Relaxed structures from a DFT study of the etch step *TiF + HF(g) → *TiF-F + H (on 1 O) (HF splitting its H-F bond; once the site has reacted with 1 HF) on bare tetragonal SrTiO3(001), TiO2-ended

They can include metastable forms and reference structures, such as a clean host or a free molecule. Learned potentials proposed many of the starting structures, and made any amorphous part.

A slab (FHO64Sr16Ti24), relaxed in r2SCAN+rVV10 with the first 40 atoms held:
106
Lattice="11.0046 0 0 0 11.0046 0 0 0 22.5" pbc="T T F"
O 1.368 1.44 6.019
O 4.113 1.425 6.011
O 6.871 1.44 6.019
O 9.615 1.425 6.011
O 1.376 4.192 6.007
O 4.133 4.176 6
O 6.878 4.192 6.007
O 9.636 4.176 6
O 1.368 6.943 6.019
O 4.113 6.928 6.011
O 6.871 6.943 6.019
O 9.615 6.928 6.011
O 1.376 9.694 6.007
O 4.133 9.679 6
O 6.878 9.694 6.007
O 9.636 9.679 6
Ti 2.747 2.672 6.094
Ti 8.249 2.672 6.094
Ti 5.495 5.42 6.092
Ti 10.997 5.42 6.092
Ti 2.747 8.175 6.094
Ti 8.249 8.175 6.094
Ti 5.495 10.922 6.092
Ti 10.997 10.922 6.092
Sr -0.001 2.709 7.84
Sr 5.502 2.709 7.84
Sr 2.739 5.46 7.839
Sr 8.241 5.46 7.839
Sr -0.001 8.211 7.84
Sr 5.502 8.211 7.84
Sr 2.739 10.963 7.839
Sr 8.241 10.963 7.839
O 5.492 0.015 7.94
O 10.994 0.015 7.94
O 2.755 2.787 7.94
O 8.258 2.787 7.94
O 5.492 5.518 7.94
O 10.994 5.518 7.94
O 2.755 8.29 7.94
O 8.258 8.29 7.94
O 1.481 1.276 9.892
O 7.001 1.291 9.882
O 4.251 1.503 9.939
O 9.749 1.53 9.909
Ti 8.249 2.673 9.894
O 1.245 4.05 9.877
O 6.764 4.046 9.896
O 4.016 4.277 9.9
O 9.505 4.287 9.912
Ti 5.479 5.421 9.885
Ti 10.98 5.423 9.887
O 1.488 6.795 9.882
O 6.994 6.8 9.883
O 4.236 7.021 9.894
O 9.744 7.029 9.924
Ti 2.739 8.173 9.889
Ti 8.244 8.194 9.882
O 1.259 9.539 9.892
O 6.767 9.542 9.866
O 4.015 9.767 9.916
O 9.513 9.778 9.903
Ti 5.471 10.933 9.885
Ti 11 10.942 9.888
Ti 2.74 2.685 9.995
O 0.006 -0.001 11.849
O 2.706 2.815 11.843
O 8.256 2.769 11.848
O 5.526 5.533 11.843
Sr 2.724 0.001 11.946
Sr 5.454 2.725 11.949
Sr 2.728 5.44 11.916
O 0.06 5.502 11.872
Sr 8.197 5.472 11.905
Sr 5.466 8.207 11.901
O 2.742 8.252 11.852
O 8.231 8.295 11.853
Sr 10.986 8.258 11.914
O 5.579 10.965 11.85
Sr 8.248 10.992 11.913
Sr 0.027 2.718 11.954
O 4.162 1.331 13.694
O 1.396 1.433 13.74
Ti 8.171 2.732 13.689
O 4.186 4.127 13.733
Ti 5.415 5.477 13.69
Ti 10.866 5.547 13.698
Ti 2.67 8.244 13.693
Ti 8.171 8.237 13.686
Ti 5.502 10.907 13.679
Ti 10.923 10.989 13.696
O 6.902 1.412 13.775
O 9.659 1.37 13.766
O 9.732 4.126 13.763
O 6.953 4.161 13.779
O 1.393 6.923 13.824
O 4.145 6.856 13.784
O 6.906 6.928 13.776
O 9.632 6.895 13.765
O 4.207 9.616 13.766
O 9.695 9.627 13.774
O 1.45 9.668 13.779
O 6.949 9.675 13.833
Ti 2.819 2.545 14.04
O 1.498 4.303 14.061
H 2.111 4.884 14.536
F 2.903 2.656 15.819

A slab (FHO64Sr16Ti24), relaxed in r2SCAN+rVV10 with the first 40 atoms held:
106
Lattice="11.0046 0 0 0 11.0046 0 0 0 22.5" pbc="T T F"
O 1.368 1.44 6.019
O 4.113 1.425 6.011
O 6.871 1.44 6.019
O 9.615 1.425 6.011
O 1.376 4.192 6.007
O 4.133 4.176 6
O 6.878 4.192 6.007
O 9.636 4.176 6
O 1.368 6.943 6.019
O 4.113 6.928 6.011
O 6.871 6.943 6.019
O 9.615 6.928 6.011
O 1.376 9.694 6.007
O 4.133 9.679 6
O 6.878 9.694 6.007
O 9.636 9.679 6
Ti 2.747 2.672 6.094
Ti 8.249 2.672 6.094
Ti 5.495 5.42 6.092
Ti 10.997 5.42 6.092
Ti 2.747 8.175 6.094
Ti 8.249 8.175 6.094
Ti 5.495 10.922 6.092
Ti 10.997 10.922 6.092
Sr -0.001 2.709 7.84
Sr 5.502 2.709 7.84
Sr 2.739 5.46 7.839
Sr 8.241 5.46 7.839
Sr -0.001 8.211 7.84
Sr 5.502 8.211 7.84
Sr 2.739 10.963 7.839
Sr 8.241 10.963 7.839
O 5.492 0.015 7.94
O 10.994 0.015 7.94
O 2.755 2.787 7.94
O 8.258 2.787 7.94
O 5.492 5.518 7.94
O 10.994 5.518 7.94
O 2.755 8.29 7.94
O 8.258 8.29 7.94
O 1.468 1.279 9.884
O 6.99 1.289 9.89
O 4.252 1.503 9.876
O 9.734 1.517 9.895
Ti 8.254 2.678 9.892
O 6.758 4.043 9.909
O 1.249 4.055 9.94
O 4.01 4.274 9.908
O 9.505 4.273 9.902
Ti 5.49 5.431 9.889
Ti 10.987 5.431 9.887
O 1.482 6.801 9.89
O 6.984 6.802 9.882
O 4.235 7.022 9.887
O 9.736 7.028 9.865
Ti 2.757 8.179 9.888
Ti 8.268 8.193 9.88
O 1.26 9.545 9.901
O 6.762 9.554 9.935
O 4.01 9.769 9.904
O 9.509 9.769 9.901
Ti 5.475 10.947 9.888
Ti 0.008 10.953 9.884
Ti 2.768 2.687 9.994
O 2.785 2.679 11.845
O 8.243 2.737 11.848
O 5.498 5.526 11.845
O 10.936 5.572 11.845
O 10.977 10.997 11.847
Sr 2.741 0.031 11.918
O 5.441 0.032 11.877
Sr 0.034 2.744 11.946
Sr 2.753 5.468 11.945
Sr 8.23 5.489 11.913
Sr 5.503 8.229 11.913
O 8.272 8.215 11.855
Sr 0.023 8.275 11.9
O 2.754 8.253 11.851
Sr 8.285 11.003 11.902
Sr 5.466 2.751 11.958
Ti 0.008 0.078 13.694
O 1.327 1.345 13.749
Ti 8.265 2.825 13.687
O 4.118 4.039 13.728
O 1.34 4.148 13.682
Ti 5.506 5.573 13.695
Ti 11 5.586 13.677
Ti 2.759 8.316 13.691
Ti 8.331 8.253 13.686
Ti 5.638 10.946 13.701
O 9.578 1.303 13.778
O 6.79 1.35 13.778
O 6.872 4.092 13.758
O 9.619 4.068 13.764
O 4.078 6.794 13.779
O 9.563 6.816 13.832
O 1.313 6.86 13.778
O 6.826 6.852 13.782
O 1.383 9.608 13.775
O 4.124 9.553 13.816
O 6.876 9.595 13.755
O 9.614 9.553 13.779
Ti 2.68 2.937 14.038
O 4.005 1.176 14.071
H 3.384 0.601 14.543
F 2.6 2.846 15.817

A slab (FHO64Sr16Ti24), relaxed in r2SCAN+rVV10 with the first 40 atoms held:
106
Lattice="11.0046 0 0 0 11.0046 0 0 0 25" pbc="T T F"
O 1.368 1.44 6.019
O 4.113 1.425 6.011
O 6.871 1.44 6.019
O 9.615 1.425 6.011
O 1.376 4.192 6.007
O 4.133 4.176 6
O 6.878 4.192 6.007
O 9.636 4.176 6
O 1.368 6.943 6.019
O 4.113 6.928 6.011
O 6.871 6.943 6.019
O 9.615 6.928 6.011
O 1.376 9.694 6.007
O 4.133 9.679 6
O 6.878 9.694 6.007
O 9.636 9.679 6
Ti 2.747 2.672 6.094
Ti 8.249 2.672 6.094
Ti 5.495 5.42 6.092
Ti 10.997 5.42 6.092
Ti 2.747 8.175 6.094
Ti 8.249 8.175 6.094
Ti 5.495 10.922 6.092
Ti 10.997 10.922 6.092
Sr -0.001 2.709 7.84
Sr 5.502 2.709 7.84
Sr 2.739 5.46 7.839
Sr 8.241 5.46 7.839
Sr -0.001 8.211 7.84
Sr 5.502 8.211 7.84
Sr 2.739 10.963 7.839
Sr 8.241 10.963 7.839
O 5.492 0.015 7.94
O 10.994 0.015 7.94
O 2.755 2.787 7.94
O 8.258 2.787 7.94
O 5.492 5.518 7.94
O 10.994 5.518 7.94
O 2.755 8.29 7.94
O 8.258 8.29 7.94
O 1.48 1.277 9.892
O 7 1.292 9.882
O 4.25 1.501 9.939
O 9.747 1.528 9.909
Ti 8.249 2.674 9.894
O 6.766 4.047 9.896
O 1.247 4.05 9.877
O 4.018 4.275 9.901
O 9.507 4.284 9.912
Ti 5.48 5.422 9.885
Ti 10.98 5.424 9.887
O 1.487 6.795 9.881
O 6.993 6.8 9.883
O 4.235 7.02 9.894
O 9.742 7.026 9.925
Ti 2.739 8.174 9.889
Ti 8.243 8.196 9.882
O 1.261 9.541 9.892
O 6.769 9.542 9.866
O 4.017 9.766 9.916
O 9.515 9.775 9.903
Ti 5.47 10.936 9.885
Ti 11.001 10.944 9.888
Ti 2.739 2.687 9.995
O 0.006 0 11.849
O 2.706 2.815 11.843
O 8.256 2.768 11.848
O 5.526 5.533 11.843
Sr 2.723 0.001 11.946
Sr 5.453 2.726 11.949
Sr 2.728 5.44 11.917
O 0.061 5.501 11.872
Sr 8.197 5.473 11.905
Sr 5.466 8.208 11.9
O 2.742 8.252 11.852
O 8.23 8.295 11.853
Sr 10.986 8.259 11.913
O 5.579 10.965 11.85
Sr 8.248 10.993 11.913
Sr 0.026 2.719 11.954
O 4.162 1.332 13.693
O 1.396 1.433 13.74
Ti 8.171 2.732 13.689
O 4.187 4.128 13.733
Ti 5.416 5.477 13.69
Ti 10.866 5.547 13.698
Ti 2.67 8.244 13.693
Ti 8.171 8.237 13.686
Ti 5.502 10.907 13.679
Ti 10.923 10.989 13.696
O 6.902 1.413 13.775
O 9.659 1.37 13.766
O 9.732 4.126 13.762
O 6.954 4.161 13.779
O 1.394 6.923 13.824
O 4.145 6.857 13.783
O 6.906 6.928 13.777
O 9.632 6.895 13.764
O 4.206 9.617 13.765
O 9.695 9.628 13.773
O 1.45 9.669 13.779
O 6.949 9.675 13.834
Ti 2.819 2.545 14.04
O 1.499 4.303 14.06
H 2.112 4.884 14.536
F 2.903 2.656 15.818

A slab (F2H2O64Sr16Ti24), relaxed in r2SCAN+rVV10 with the first 40 atoms held:
108
Lattice="11.0046 0 0 0 11.0046 0 0 0 25" pbc="T T F"
O 1.368 1.44 6.019
O 4.113 1.425 6.011
O 6.871 1.44 6.019
O 9.615 1.425 6.011
O 1.376 4.192 6.007
O 4.133 4.176 6
O 6.878 4.192 6.007
O 9.636 4.176 6
O 1.368 6.943 6.019
O 4.113 6.928 6.011
O 6.871 6.943 6.019
O 9.615 6.928 6.011
O 1.376 9.694 6.007
O 4.133 9.679 6
O 6.878 9.694 6.007
O 9.636 9.679 6
Ti 2.747 2.672 6.094
Ti 8.249 2.672 6.094
Ti 5.495 5.42 6.092
Ti 10.997 5.42 6.092
Ti 2.747 8.175 6.094
Ti 8.249 8.175 6.094
Ti 5.495 10.922 6.092
Ti 10.997 10.922 6.092
Sr -0.001 2.709 7.84
Sr 5.502 2.709 7.84
Sr 2.739 5.46 7.839
Sr 8.241 5.46 7.839
Sr -0.001 8.211 7.84
Sr 5.502 8.211 7.84
Sr 2.739 10.963 7.839
Sr 8.241 10.963 7.839
O 5.492 0.015 7.94
O 10.994 0.015 7.94
O 2.755 2.787 7.94
O 8.258 2.787 7.94
O 5.492 5.518 7.94
O 10.994 5.518 7.94
O 2.755 8.29 7.94
O 8.258 8.29 7.94
O 1.261 4.065 9.833
O 6.787 9.536 9.841
O 1.465 1.304 9.899
O 6.981 1.315 9.892
O 9.733 1.511 9.899
Ti 2.732 2.689 9.948
Ti 8.255 2.681 9.888
O 6.78 4.06 9.88
O 4.03 4.26 9.908
O 9.525 4.273 9.906
Ti 5.487 5.427 9.882
Ti 10.992 5.431 9.883
O 1.473 6.806 9.872
O 6.985 6.802 9.879
O 4.224 7.002 9.906
O 9.732 7.012 9.948
Ti 2.75 8.184 9.88
Ti 8.23 8.197 9.88
O 1.269 9.554 9.887
O 4.015 9.742 9.91
O 9.524 9.762 9.907
Ti 10.985 10.932 9.885
O 4.205 1.502 9.973
Ti 5.49 10.927 9.965
O 8.281 2.806 11.836
O 5.543 5.528 11.843
O 2.716 8.239 11.85
O 5.602 10.922 11.829
O 0.01 10.999 11.848
Sr 5.512 2.715 11.893
Sr 10.994 2.712 11.911
O 2.615 2.91 11.862
O 0.105 5.462 11.882
Sr 2.745 5.478 11.89
Sr 8.215 5.478 11.902
Sr 5.469 8.236 11.924
Sr 10.984 8.247 11.91
O 8.211 8.302 11.86
Sr 2.732 10.941 11.889
Sr 8.208 10.99 11.939
O 4.115 1.35 13.403
O 1.39 1.446 13.745
O 6.906 1.437 13.692
Ti 8.171 2.731 13.683
O 4.196 4.123 13.738
Ti 5.431 5.475 13.684
Ti 10.889 5.528 13.71
O 9.641 6.881 13.735
Ti 2.664 8.238 13.693
Ti 8.176 8.232 13.69
O 4.185 9.615 13.721
Ti 10.916 10.983 13.687
O 9.654 1.362 13.759
Ti 2.821 2.555 13.775
O 9.761 4.115 13.775
O 6.97 4.177 13.789
O 1.404 6.904 13.832
O 4.151 6.857 13.774
O 6.91 6.931 13.793
O 9.683 9.623 13.775
O 1.44 9.659 13.786
O 6.922 9.679 13.848
Ti 5.473 10.893 13.861
O 1.53 4.281 14.195
H 2.174 4.907 14.558
F 5.088 0.475 15.652
H 4.153 1.429 15.742
F 3.422 2.152 15.765

A slab (F2H2O64Sr16Ti24), relaxed in r2SCAN+rVV10 with the first 40 atoms held:
108
Lattice="11.0046 0 0 0 11.0046 0 0 0 25" pbc="T T F"
O 1.368 1.44 6.019
O 4.113 1.425 6.011
O 6.871 1.44 6.019
O 9.615 1.425 6.011
O 1.376 4.192 6.007
O 4.133 4.176 6
O 6.878 4.192 6.007
O 9.636 4.176 6
O 1.368 6.943 6.019
O 4.113 6.928 6.011
O 6.871 6.943 6.019
O 9.615 6.928 6.011
O 1.376 9.694 6.007
O 4.133 9.679 6
O 6.878 9.694 6.007
O 9.636 9.679 6
Ti 2.747 2.672 6.094
Ti 8.249 2.672 6.094
Ti 5.495 5.42 6.092
Ti 10.997 5.42 6.092
Ti 2.747 8.175 6.094
Ti 8.249 8.175 6.094
Ti 5.495 10.922 6.092
Ti 10.997 10.922 6.092
Sr -0.001 2.709 7.84
Sr 5.502 2.709 7.84
Sr 2.739 5.46 7.839
Sr 8.241 5.46 7.839
Sr -0.001 8.211 7.84
Sr 5.502 8.211 7.84
Sr 2.739 10.963 7.839
Sr 8.241 10.963 7.839
O 5.492 0.015 7.94
O 10.994 0.015 7.94
O 2.755 2.787 7.94
O 8.258 2.787 7.94
O 5.492 5.518 7.94
O 10.994 5.518 7.94
O 2.755 8.29 7.94
O 8.258 8.29 7.94
O 1.47 1.303 9.939
O 6.984 1.299 9.889
O 4.237 1.495 9.936
O 9.727 1.518 9.902
Ti 8.233 2.679 9.886
O 1.257 4.061 9.874
O 6.774 4.054 9.889
O 4.025 4.275 9.853
O 9.517 4.274 9.913
Ti 5.471 5.428 9.879
Ti 10.982 5.428 9.885
O 1.483 6.8 9.884
O 6.987 6.807 9.917
O 4.237 7.009 9.889
O 9.738 7.016 9.927
Ti 2.734 8.18 9.885
Ti 8.257 8.2 9.882
O 1.28 9.546 9.903
O 6.772 9.546 9.875
O 4.027 9.755 9.896
O 9.508 9.758 9.867
Ti 5.477 10.926 9.882
Ti 10.984 10.94 9.94
Ti 2.749 2.694 9.978
O 8.242 2.782 11.844
O 2.795 2.905 11.839
O 2.784 8.234 11.844
O 10.94 10.944 11.843
Sr 5.46 2.724 11.939
Sr 10.982 2.719 11.876
O 0.062 5.491 11.873
Sr 2.73 5.467 11.895
O 5.484 5.479 11.857
Sr 8.193 5.472 11.902
Sr 5.471 8.194 11.898
O 8.267 8.317 11.863
Sr 10.99 8.278 11.94
Sr 2.713 10.964 11.896
O 5.559 10.959 11.851
Sr 8.262 10.991 11.919
O 1.401 1.464 13.429
O 4.14 1.336 13.697
O 9.651 1.376 13.733
Ti 8.162 2.741 13.686
Ti 5.396 5.464 13.707
Ti 10.873 5.537 13.696
Ti 8.176 8.226 13.691
Ti 2.67 8.254 13.69
O 1.469 9.653 13.716
Ti 5.507 10.896 13.676
Ti 10.899 0.005 13.806
O 6.893 1.413 13.77
O 4.175 4.109 13.843
O 9.733 4.123 13.764
O 6.956 4.161 13.792
O 4.16 6.846 13.795
O 1.407 6.91 13.809
O 6.912 6.925 13.752
O 9.641 6.895 13.77
O 4.215 9.61 13.787
O 9.707 9.642 13.845
O 6.953 9.674 13.826
Ti 2.778 2.529 13.892
O 1.503 4.288 14.093
H 2.142 4.886 14.511
F 0.583 0.523 15.72
H 1.35 1.218 15.735
F 2.346 2.106 15.731

A slab (F2H2O64Sr16Ti24), relaxed in r2SCAN+rVV10 with the first 40 atoms held:
108
Lattice="11.0046 0 0 0 11.0046 0 0 0 25" pbc="T T F"
O 1.368 1.44 6.019
O 4.113 1.425 6.011
O 6.871 1.44 6.019
O 9.615 1.425 6.011
O 1.376 4.192 6.007
O 4.133 4.176 6
O 6.878 4.192 6.007
O 9.636 4.176 6
O 1.368 6.943 6.019
O 4.113 6.928 6.011
O 6.871 6.943 6.019
O 9.615 6.928 6.011
O 1.376 9.694 6.007
O 4.133 9.679 6
O 6.878 9.694 6.007
O 9.636 9.679 6
Ti 2.747 2.672 6.094
Ti 8.249 2.672 6.094
Ti 5.495 5.42 6.092
Ti 10.997 5.42 6.092
Ti 2.747 8.175 6.094
Ti 8.249 8.175 6.094
Ti 5.495 10.922 6.092
Ti 10.997 10.922 6.092
Sr -0.001 2.709 7.84
Sr 5.502 2.709 7.84
Sr 2.739 5.46 7.839
Sr 8.241 5.46 7.839
Sr -0.001 8.211 7.84
Sr 5.502 8.211 7.84
Sr 2.739 10.963 7.839
Sr 8.241 10.963 7.839
O 5.492 0.015 7.94
O 10.994 0.015 7.94
O 2.755 2.787 7.94
O 8.258 2.787 7.94
O 5.492 5.518 7.94
O 10.994 5.518 7.94
O 2.755 8.29 7.94
O 8.258 8.29 7.94
O 6.984 6.803 9.843
O 1.49 1.285 9.867
O 6.985 1.304 9.879
O 4.244 1.504 9.947
O 9.732 1.518 9.907
Ti 8.256 2.678 9.884
O 1.26 4.052 9.88
O 6.771 4.061 9.888
O 4.029 4.265 9.948
O 9.518 4.271 9.907
Ti 5.482 5.446 9.87
Ti 10.991 5.421 9.884
O 1.479 6.791 9.875
O 4.231 7.011 9.88
O 9.728 7.009 9.934
Ti 2.72 8.191 9.884
Ti 8.248 8.199 9.869
O 1.275 9.528 9.893
O 6.769 9.548 9.857
O 9.517 9.748 9.946
O 4.021 9.764 9.935
Ti 5.473 10.939 9.88
Ti 2.732 2.683 9.992
Ti 0.001 10.956 9.974
O 0.055 0.043 11.841
O 8.227 2.784 11.837
O 5.57 5.585 11.842
O 2.754 8.214 11.843
O 5.597 10.965 11.846
Sr 5.513 2.735 11.879
O 2.657 2.775 11.883
O 0.062 5.496 11.87
Sr 2.732 5.469 11.901
Sr 8.218 5.465 11.861
Sr 5.441 8.241 11.852
O 8.146 8.232 11.852
Sr 10.989 8.277 11.9
Sr 8.266 10.997 11.899
Sr 2.69 0.02 11.972
Sr 0.01 2.679 11.982
O 9.6 1.334 13.684
O 4.171 1.351 13.667
Ti 8.161 2.727 13.682
O 4.222 4.115 13.677
Ti 10.862 5.542 13.69
Ti 5.496 5.577 13.672
O 9.6 6.876 13.744
Ti 8.163 8.225 13.668
Ti 2.641 8.268 13.685
O 4.185 9.631 13.746
O 9.626 9.568 13.683
O 1.423 9.66 13.692
Ti 5.518 10.902 13.668
O 6.88 1.411 13.776
O 9.747 4.103 13.765
O 6.958 4.161 13.77
O 4.139 6.83 13.785
O 1.37 6.95 13.83
O 6.876 6.902 13.847
O 6.929 9.653 13.835
O 1.343 1.546 13.903
Ti 10.813 10.911 13.939
Ti 3.038 2.728 13.975
O 1.527 4.368 14.065
H 2.08 4.988 14.563
H 1.134 1.647 14.846
F 0.012 0.041 15.718
F 2.931 2.713 15.766

A slab (F2H2O64Sr16Ti24), relaxed in r2SCAN+rVV10 with the first 40 atoms held:
108
Lattice="11.0046 0 0 0 11.0046 0 0 0 25" pbc="T T F"
O 1.368 1.44 6.019
O 4.113 1.425 6.011
O 6.871 1.44 6.019
O 9.615 1.425 6.011
O 1.376 4.192 6.007
O 4.133 4.176 6
O 6.878 4.192 6.007
O 9.636 4.176 6
O 1.368 6.943 6.019
O 4.113 6.928 6.011
O 6.871 6.943 6.019
O 9.615 6.928 6.011
O 1.376 9.694 6.007
O 4.133 9.679 6
O 6.878 9.694 6.007
O 9.636 9.679 6
Ti 2.747 2.672 6.094
Ti 8.249 2.672 6.094
Ti 5.495 5.42 6.092
Ti 10.997 5.42 6.092
Ti 2.747 8.175 6.094
Ti 8.249 8.175 6.094
Ti 5.495 10.922 6.092
Ti 10.997 10.922 6.092
Sr -0.001 2.709 7.84
Sr 5.502 2.709 7.84
Sr 2.739 5.46 7.839
Sr 8.241 5.46 7.839
Sr -0.001 8.211 7.84
Sr 5.502 8.211 7.84
Sr 2.739 10.963 7.839
Sr 8.241 10.963 7.839
O 5.492 0.015 7.94
O 10.994 0.015 7.94
O 2.755 2.787 7.94
O 8.258 2.787 7.94
O 5.492 5.518 7.94
O 10.994 5.518 7.94
O 2.755 8.29 7.94
O 8.258 8.29 7.94
O 1.473 1.285 9.847
O 6.997 6.808 9.839
O 6.987 1.296 9.876
O 4.229 1.494 9.944
O 9.743 1.518 9.897
Ti 8.244 2.677 9.888
O 6.784 4.046 9.894
O 1.262 4.062 9.882
O 4.029 4.251 9.947
O 9.521 4.273 9.922
Ti 5.486 5.433 9.934
Ti 10.978 5.43 9.885
O 1.475 6.807 9.867
O 4.219 7.012 9.896
O 9.74 7.021 9.92
Ti 2.735 8.179 9.883
Ti 8.24 8.184 9.881
O 6.774 9.549 9.867
O 1.268 9.553 9.894
O 4.021 9.76 9.917
O 9.527 9.771 9.93
Ti 5.479 10.925 9.882
Ti 10.997 10.951 9.885
Ti 2.734 2.681 9.971
O 8.262 2.737 11.844
O 5.596 5.599 11.823
O 5.578 10.97 11.847
O 0.048 0.049 11.856
O 2.621 2.745 11.862
Sr 5.496 2.723 11.89
Sr 11.003 2.721 11.944
O 0.063 5.52 11.87
Sr 2.724 5.467 11.875
Sr 8.177 5.47 11.915
Sr 5.46 8.188 11.916
O 2.723 8.256 11.85
O 8.208 8.267 11.853
Sr 10.976 8.265 11.906
Sr 2.725 10.991 11.922
Sr 8.248 10.986 11.916
O 4.166 4.135 13.429
O 4.16 1.347 13.682
Ti 8.159 2.731 13.688
O 6.943 4.136 13.736
O 9.725 4.135 13.749
Ti 10.862 5.553 13.693
Ti 8.155 8.214 13.691
Ti 2.655 8.255 13.692
O 9.696 9.641 13.74
Ti 5.509 10.903 13.673
Ti 10.918 10.997 13.701
O 6.903 1.398 13.786
O 9.667 1.376 13.776
Ti 5.368 5.455 13.774
O 4.132 6.842 13.753
O 1.385 6.937 13.841
O 6.902 6.923 13.808
O 9.631 6.905 13.77
O 4.202 9.618 13.764
O 1.452 9.682 13.781
O 6.943 9.672 13.827
O 1.413 1.463 13.851
Ti 2.831 2.58 13.883
O 1.495 4.32 14.058
H 2.097 4.917 14.527
F 3.349 3.133 15.678
H 4.283 4.088 15.75
F 4.966 4.86 15.773

A slab (F2H2O64Sr16Ti24), relaxed in r2SCAN+rVV10 with the first 40 atoms held:
108
Lattice="11.0046 0 0 0 11.0046 0 0 0 25" pbc="T T F"
O 1.368 1.44 6.019
O 4.113 1.425 6.011
O 6.871 1.44 6.019
O 9.615 1.425 6.011
O 1.376 4.192 6.007
O 4.133 4.176 6
O 6.878 4.192 6.007
O 9.636 4.176 6
O 1.368 6.943 6.019
O 4.113 6.928 6.011
O 6.871 6.943 6.019
O 9.615 6.928 6.011
O 1.376 9.694 6.007
O 4.133 9.679 6
O 6.878 9.694 6.007
O 9.636 9.679 6
Ti 2.747 2.672 6.094
Ti 8.249 2.672 6.094
Ti 5.495 5.42 6.092
Ti 10.997 5.42 6.092
Ti 2.747 8.175 6.094
Ti 8.249 8.175 6.094
Ti 5.495 10.922 6.092
Ti 10.997 10.922 6.092
Sr -0.001 2.709 7.84
Sr 5.502 2.709 7.84
Sr 2.739 5.46 7.839
Sr 8.241 5.46 7.839
Sr -0.001 8.211 7.84
Sr 5.502 8.211 7.84
Sr 2.739 10.963 7.839
Sr 8.241 10.963 7.839
O 5.492 0.015 7.94
O 10.994 0.015 7.94
O 2.755 2.787 7.94
O 8.258 2.787 7.94
O 5.492 5.518 7.94
O 10.994 5.518 7.94
O 2.755 8.29 7.94
O 8.258 8.29 7.94
O 1.497 1.24 9.847
O 7.025 1.277 9.859
O 4.286 1.514 9.889
O 9.759 1.526 9.904
Ti 8.259 2.67 9.9
O 1.218 4.03 9.924
O 6.746 4.05 9.938
O 3.993 4.299 9.93
O 9.483 4.295 9.882
Ti 5.462 5.413 9.887
Ti 10.978 5.411 9.886
O 1.485 6.781 9.901
O 6.988 6.806 9.889
O 4.251 7.039 9.858
O 9.739 7.029 9.891
Ti 2.74 8.153 9.893
Ti 8.243 8.201 9.872
O 1.261 9.535 9.907
O 6.784 9.557 9.939
O 4.029 9.78 9.938
Ti 0.015 10.969 9.884
Ti 5.454 10.989 9.884
Ti 2.737 2.691 9.997
O 9.529 9.773 9.954
O 2.736 2.685 11.785
O 8.279 2.737 11.842
Sr 8.205 5.445 11.836
O 2.767 8.253 11.834
Sr 5.452 8.257 11.822
Sr 2.733 0.017 11.921
Sr 8.233 0.021 11.866
O 0.06 0.062 11.883
O 5.508 0.071 11.887
O 10.958 5.534 11.878
O 5.491 5.582 11.877
Sr 0.01 8.24 11.852
O 8.255 8.206 11.874
Sr 0.133 2.733 12.129
Sr 5.312 2.735 12.145
Sr 2.722 5.348 12.114
Ti 8.154 2.766 13.672
O 6.933 4.158 13.708
Ti 10.832 5.551 13.703
Ti 5.543 5.68 13.701
O 1.372 6.935 13.742
Ti 2.658 8.244 13.673
Ti 8.256 8.235 13.678
O 4.198 9.622 13.726
Ti 5.562 10.851 13.707
Ti 10.876 10.95 13.705
O 6.891 1.407 13.791
O 9.668 1.352 13.784
O 9.621 4.158 13.78
O 4.161 6.914 13.802
O 1.429 9.643 13.751
O 6.951 9.645 13.803
O 9.651 9.595 13.763
O 4.276 4.234 13.921
O 1.279 4.277 13.91
O 6.91 6.924 13.88
O 9.612 6.922 13.899
O 1.348 1.233 14.135
O 4.192 1.23 14.136
H 1.644 3.881 14.708
H 3.81 3.932 14.709
Ti 2.766 1.336 15.174
F 2.751 3.016 15.914
F 2.77 0.097 16.457
